Relaxed crystal structures

Nb3Sn2B4 (Immm), relaxed in r2SCAN:
{"group": "Immm", "cell": {"a": 3.25, "b": 3.093, "c": 24.743}, "sites": [["Nb", "2a", 0, 0, 0], ["Nb", "4j", 0.5, 0, 0.3926], ["B", "4i", 0, 0, 0.4622], ["B", "4j", 0.5, 0, 0.0738], ["Sn", "4j", 0.5, 0, 0.1939]]}

Nb3Sn2B4 (Cmmm), relaxed in r2SCAN:
{"group": "Cmmm", "cell": {"a": 3.254, "b": 24.78, "c": 3.087}, "sites": [["Nb", "2a", 0, 0, 0], ["Nb", "4j", 0, 0.1074, 0.5], ["B", "4j", 0, 0.4621, 0.5], ["B", "4i", 0, 0.4266, 0], ["Sn", "4i", 0, 0.3072, 0]]}

Nb3Ga2B4 (Immm), relaxed in r2SCAN:
{"group": "Immm", "cell": {"a": 3.31, "b": 3.111, "c": 20.051}, "sites": [["Nb", "2a", 0, 0, 0], ["Nb", "4j", 0.5, 0, 0.3681], ["B", "4i", 0, 0, 0.4535], ["B", "4j", 0.5, 0, 0.0904], ["Ga", "4j", 0.5, 0, 0.2146]]}

Nb2B3Sb (Imma), relaxed in r2SCAN:
{"group": "Imma", "cell": {"a": 3.292, "b": 3.091, "c": 32.423}, "sites": [["Nb", "4e", 0, 0.25, 0.5415], ["Nb", "4e", 0, 0.25, 0.3769], ["B", "4e", 0, 0.25, 0.0138], ["B", "4e", 0, 0.25, 0.0706], ["B", "4e", 0, 0.25, 0.9025], ["Sb", "4e", 0, 0.25, 0.8133]]}

Nb2B3Sb (Cmmm), relaxed in r2SCAN:
{"group": "Cmmm", "cell": {"a": 3.091, "b": 33.2, "c": 3.294}, "sites": [["Nb", "4j", 0, 0.2094, 0.5], ["Nb", "4j", 0, 0.3702, 0.5], ["B", "4i", 0, 0.2635, 0], ["B", "4i", 0, 0.3189, 0], ["B", "4i", 0, 0.1549, 0], ["Sb", "4i", 0, 0.0679, 0]]}

Nb2InB3 (Cmcm), relaxed in r2SCAN:
{"group": "Cmcm", "cell": {"a": 3.254, "b": 30.35, "c": 3.077}, "sites": [["Nb", "4c", 0, 0.4555, 0.25], ["Nb", "4c", 0, 0.6318, 0.25], ["B", "4c", 0, 0.0149, 0.25], ["B", "4c", 0, 0.0758, 0.25], ["B", "4c", 0, 0.8951, 0.25], ["In", "4c", 0, 0.7972, 0.25]]}

Nb2InB3 (Cmmm), relaxed in r2SCAN:
{"group": "Cmmm", "cell": {"a": 3.089, "b": 30.185, "c": 3.261}, "sites": [["Nb", "4i", 0, 0.1176, 0], ["Nb", "4i", 0, 0.2948, 0], ["In", "4j", 0, 0.4525, 0.5], ["B", "4j", 0, 0.1738, 0.5], ["B", "4j", 0, 0.2351, 0.5], ["B", "4j", 0, 0.3554, 0.5]]}

Nb2SnB3 (Cmmm), relaxed in r2SCAN:
{"group": "Cmmm", "cell": {"a": 3.103, "b": 29.885, "c": 3.284}, "sites": [["Nb", "4i", 0, 0.1165, 0], ["Nb", "4i", 0, 0.295, 0], ["Sn", "4j", 0, 0.451, 0.5], ["B", "4j", 0, 0.1736, 0.5], ["B", "4j", 0, 0.235, 0.5], ["B", "4j", 0, 0.3559, 0.5]]}

Nb2PbB3 (Cmmm), relaxed in r2SCAN:
{"group": "Cmmm", "cell": {"a": 3.1, "b": 33.245, "c": 3.273}, "sites": [["Nb", "4i", 0, 0.1303, 0], ["Nb", "4i", 0, 0.2906, 0], ["Pb", "4j", 0, 0.4405, 0.5], ["B", "4j", 0, 0.181, 0.5], ["B", "4j", 0, 0.2365, 0.5], ["B", "4j", 0, 0.3459, 0.5]]}

Nb2AuB3 (Cmcm), relaxed in r2SCAN:
{"group": "Cmcm", "cell": {"a": 3.296, "b": 26.694, "c": 3.09}, "sites": [["Nb", "4c", 0, 0.449, 0.25], ["Nb", "4c", 0, 0.6488, 0.25], ["B", "4c", 0, 0.0167, 0.25], ["B", "4c", 0, 0.0859, 0.25], ["B", "4c", 0, 0.8814, 0.25], ["Au", "4c", 0, 0.7817, 0.25]]}

Nb2SnB2 (Immm), relaxed in r2SCAN:
{"group": "Immm", "cell": {"a": 3.267, "b": 3.133, "c": 27.84}, "sites": [["Nb", "4i", 0, 0, 0.3762], ["Nb", "4j", 0.5, 0, 0.2167], ["Sn", "4i", 0, 0, 0.0521], ["B", "4i", 0, 0, 0.1553], ["B", "4j", 0.5, 0, 0.3117]]}

Nb2SnB3 (Immm), relaxed in r2SCAN:
{"group": "Immm", "cell": {"a": 3.279, "b": 3.112, "c": 61.992}, "sites": [["Sn", "4i", 0, 0, 0.026], ["Sn", "4i", 0, 0, 0.0736], ["Nb", "4i", 0, 0, 0.3932], ["Nb", "4j", 0.5, 0, 0.1494], ["Nb", "4i", 0, 0, 0.3072], ["Nb", "4j", 0.5, 0, 0.235], ["B", "4i", 0, 0, 0.12], ["B", "4j", 0.5, 0, 0.3658], ["B", "4j", 0.5, 0, 0.3361], ["B", "4i", 0, 0, 0.1783], ["B", "4i", 0, 0, 0.2076], ["B", "4j", 0.5, 0, 0.2768]]}

Nb2SnB3 (Cmmm), relaxed in r2SCAN:
{"group": "Cmmm", "cell": {"a": 3.085, "b": 92.313, "c": 3.256}, "sites": [["Sn", "4j", 0, 0.0174, 0.5], ["Sn", "4j", 0, 0.0494, 0.5], ["Sn", "4j", 0, 0.3173, 0.5], ["Nb", "4i", 0, 0.428, 0], ["Nb", "4i", 0, 0.1008, 0], ["Nb", "4i", 0, 0.37, 0], ["Nb", "4i", 0, 0.1589, 0], ["Nb", "4i", 0, 0.2064, 0], ["Nb", "4i", 0, 0.2646, 0], ["B", "4j", 0, 0.0809, 0.5], ["B", "4j", 0, 0.4095, 0.5], ["B", "4j", 0, 0.3895, 0.5], ["B", "4j", 0, 0.1202, 0.5], ["B", "4j", 0, 0.1403, 0.5], ["B", "4j", 0, 0.3504, 0.5], ["B", "4j", 0, 0.2842, 0.5], ["B", "4j", 0, 0.2251, 0.5], ["B", "4j", 0, 0.2451, 0.5]]}
